Relaxed surfaces of Sr7W4O19 (C2/m)

Miller indices refer to the conventional cell with roughly a = 13.7 Å, b = 5.6 Å, c = 10.5 Å, beta = 98.2°. A slab's termination, or an adsorbate's site, needn't be the most stable one. Unless it was free, the lattice is the bulk crystal's, which may come from another functional.

A (100) slab (38 O, 14 Sr and 8 W atoms), relaxed in r2SCAN with the first 24 atoms held:
60
Lattice="5.5968 0 0 0 10.442 0 0 0 29.1912" pbc="T T F"
O 1.344 7.361 12.167
O 4.253 7.361 12.167
Sr 2.798 2.72 12.325
O 2.798 5.197 12.566
O 1.372 0.613 12.855
O 4.225 0.613 12.855
Sr 0 5.012 13.096
W 2.798 6.857 13.573
O 2.798 8.679 13.846
Sr 0 8.958 14.019
O 1.354 3.111 14.494
O 4.243 3.111 14.494
O 1.445 6.355 14.697
O 4.152 6.355 14.697
Sr 2.798 0.508 15.172
O 0 0.787 15.345
W 0 2.609 15.618
Sr 2.798 4.454 16.096
O 1.427 8.853 16.336
O 4.17 8.853 16.336
O 0 4.269 16.625
Sr 0 6.746 16.866
O 1.454 2.105 17.024
O 4.143 2.105 17.024
O 1.377 2.107 7.72
O 4.22 2.107 7.72
Sr 0 10.251 8.542
O 2.798 10.354 8.578
W 2.798 1.737 8.722
Sr 0 3.369 9.381
O 1.363 7.871 9.525
O 4.234 7.871 9.525
O 2.798 3.437 9.753
Sr 2.798 5.896 10.223
O 1.335 1.227 10.273
O 4.261 1.227 10.273
O 0 5.657 10.459
W 0 7.537 10.665
O 0 9.499 11.139
Sr 2.798 9.525 11.116
W 0 1.024 11.715
O 0 2.868 11.895
O 2.798 6.598 17.296
W 2.798 8.442 17.476
Sr 0 10.384 18.075
O 2.798 10.409 18.052
W 2.798 1.929 18.527
O 2.798 3.809 18.733
O 1.463 8.239 18.918
O 4.134 8.239 18.918
Sr 0 3.57 18.969
O 0 6.029 19.439
O 1.436 1.595 19.666
O 4.161 1.595 19.666
Sr 2.798 6.098 19.811
W 0 7.729 20.469
O 0 9.554 20.613
Sr 2.798 9.657 20.649
O 1.422 7.36 21.471
O 4.175 7.36 21.471

A (20-1) slab (38 O, 14 Sr and 8 W atoms), relaxed in r2SCAN with the first 22 atoms held:
60
Lattice="5.5968 0 0 2.7984 11.6521 0 0 0 27.6301" pbc="T T F"
Sr 5.597 1.556 11.827
O 1.354 3.915 11.799
O 4.243 3.915 11.799
O 2.798 1.097 12.149
W 2.798 9.787 12.312
O 5.597 6.3 12.463
Sr 2.798 6.425 12.766
O 4.17 8.808 13.043
O 7.024 8.808 13.043
O 2.798 11.207 13.504
Sr 2.798 2.968 13.789
Sr 5.597 10.829 13.841
O 5.597 2.59 14.126
O 1.372 4.989 14.587
O 4.225 4.989 14.587
Sr 5.597 7.372 14.864
O 2.798 7.497 15.167
W 5.597 4.01 15.318
O 2.798 1.048 15.481
Sr 5.597 0.589 15.804
O 4.152 9.882 15.832
O 7.042 9.882 15.832
O 2.798 5.731 8.003
Sr 5.597 6.157 8.006
O 4.148 8.144 8.449
O 7.045 8.144 8.449
Sr 2.798 10.474 9.032
O 5.597 10.743 9.046
W 2.798 7.158 9.185
O 5.597 4.264 9.423
O 1.452 1.442 9.742
O 4.145 1.442 9.742
Sr 2.798 3.696 9.69
W 2.798 0.391 10.331
O 4.157 6.234 10.304
O 7.037 6.234 10.304
O 2.798 8.508 10.739
Sr 5.597 8.515 10.767
W 5.597 4.963 11.185
O 4.131 10.755 11.196
O 7.063 10.755 11.196
O 1.332 3.042 16.434
O 4.265 3.042 16.434
W 2.798 8.834 16.445
Sr 2.798 5.282 16.863
O 5.597 5.289 16.891
W 2.798 1.754 17.299
O 4.238 7.563 17.326
O 6.956 7.563 17.326
O 1.452 0.703 17.888
O 4.145 0.703 17.888
Sr 5.597 10.101 17.941
O 2.798 9.533 18.207
W 5.597 6.639 18.445
O 2.798 3.054 18.584
Sr 5.597 3.323 18.598
O 4.247 5.653 19.181
O 6.947 5.653 19.181
Sr 2.798 7.64 19.625
O 5.597 8.066 19.627

A (401) slab (76 O, 28 Sr and 16 W atoms), relaxed in r2SCAN with the first 48 atoms held:
120
Lattice="5.5968 0 0 -2.7984 22.8914 0 0 0 27.7976" pbc="T T F"
O 0 16.743 11.823
O 2.798 19.22 11.823
O 0 0.035 12.012
Sr 2.798 0.352 12.094
W 0 14.936 12.238
Sr 0 6.639 12.315
O 0 12.92 12.349
Sr 2.798 12.92 12.349
Sr 2.798 16.784 12.328
W 2.798 21.105 12.292
W 2.798 4.735 12.406
Sr 2.798 9.056 12.37
Sr 0 19.201 12.384
W 0 10.904 12.461
Sr 0 2.596 12.604
O 2.798 2.914 12.686
O 2.798 6.62 12.875
O 0 9.097 12.875
O -1.372 14.929 13.459
O 1.372 14.929 13.459
O -1.445 20.959 13.514
O 1.445 20.959 13.514
O 1.344 4.671 13.899
O 4.253 4.671 13.899
O -1.344 11.197 13.899
O 1.344 11.197 13.899
O 1.372 0.939 14.338
O 4.225 0.939 14.338
O -1.354 17.801 14.284
O 1.354 17.801 14.284
O 0 6.771 14.922
O 2.798 9.249 14.923
O 2.798 12.955 15.111
Sr 0 13.272 15.194
W 0 4.965 15.337
O 0 2.949 15.448
Sr 2.798 2.949 15.448
Sr 2.798 6.813 15.427
W 2.798 11.133 15.391
Sr 2.798 19.559 15.414
Sr 0 9.23 15.483
W 0 17.655 15.506
Sr 0 21.976 15.47
W 0 0.932 15.56
Sr 2.798 15.516 15.703
O 0 15.834 15.786
O 0 19.539 15.974
O 2.798 22.017 15.975
O 3.962 1.527 7.589
O -1.382 14.815 8.117
O 1.381 14.789 8.14
O 1.792 8.347 8.195
O -1.416 20.964 8.19
O 1.379 20.997 8.182
O -0.286 6.629 8.502
O 3.131 3.938 8.638
O -0.237 10 8.663
W 3.051 2.12 8.957
O 1.211 2.122 9.074
Sr 0.008 4.162 9.142
W 0.217 8.28 9.175
Sr 2.974 10.309 9.178
W 2.809 14.73 9.193
Sr 2.795 22.868 9.19
Sr 2.927 6.428 9.322
Sr 0.006 16.566 9.292
W -0.013 20.988 9.295
O 2.816 12.84 9.427
Sr 2.782 19.257 9.393
O 2.744 0.088 9.527
Sr 0.033 12.828 9.527
O 0.009 19.078 9.613
O 2.797 16.626 9.674
O 4.203 8.231 10.286
O 4.225 2.116 10.363
O 1.255 7.943 10.648
O -1.344 14.628 10.804
O 1.363 14.621 10.819
O -1.363 21.102 10.839
O 1.358 21.121 10.831
O 1.447 4.83 11.156
O 4.156 4.922 11.19
O 1.35 10.885 11.21
O 4.206 10.949 11.274
O 4.206 4.92 16.523
O 1.35 4.984 16.588
O 4.156 10.947 16.608
O 1.447 11.039 16.641
O 1.363 1.247 16.979
O 4.253 1.241 16.994
O -1.441 17.639 16.967
O 1.435 17.658 16.958
O 1.255 7.925 17.15
O -1.372 13.752 17.435
O 4.203 7.637 17.511
O -0.002 22.134 18.124
O 2.807 19.682 18.184
Sr 0.033 3.04 18.27
O 2.744 15.78 18.271
O 2.816 3.029 18.371
Sr -0.017 19.503 18.405
Sr 2.927 9.441 18.475
W 2.786 17.772 18.502
Sr 2.805 22.194 18.506
W 2.809 1.139 18.605
Sr 2.974 5.559 18.62
W 0.217 7.589 18.622
Sr -0.003 15.891 18.608
Sr 0.008 11.706 18.656
O 1.211 13.746 18.724
W 3.051 13.749 18.841
O -0.237 5.868 19.135
O 3.131 11.931 19.16
O -0.286 9.239 19.296
O 1.792 7.521 19.603
O -1.419 17.763 19.615
O 1.383 17.796 19.608
O 1.381 1.079 19.658
O 4.215 1.054 19.68
O -1.635 14.341 20.209

A (001) slab (19 O, 7 Sr and 4 W atoms), relaxed in r2SCAN:
30
Lattice="5.5968 0 0 -2.7984 6.8641 0 0 0 24.7571" pbc="T T F"
Sr 0 5.714 7.978
O 2.798 6.084 7.962
O 2.798 1.175 8.717
O -1.386 3.837 8.816
O 1.386 3.837 8.816
Sr 0 1.602 8.92
W 2.798 4.817 9.403
O -1.334 6.213 10.137
O 1.334 6.213 10.137
W 2.798 0.785 10.518
O 1.412 1.872 11.049
O 4.185 1.872 11.049
O 2.798 4.361 11.191
Sr 0 4.142 11.474
Sr 0 0 12.379
O 2.798 0 12.379
Sr 2.798 2.722 13.283
O 0 2.503 13.566
O -1.386 4.992 13.708
O 1.386 4.992 13.708
W 0 6.079 14.239
O 1.464 0.651 14.62
O 4.133 0.651 14.62
W 0 2.047 15.354
Sr 2.798 5.262 15.837
O 1.412 3.027 15.941
O 4.185 3.027 15.941
O 0 5.69 16.04
O 0 0.78 16.795
Sr 2.798 1.15 16.779
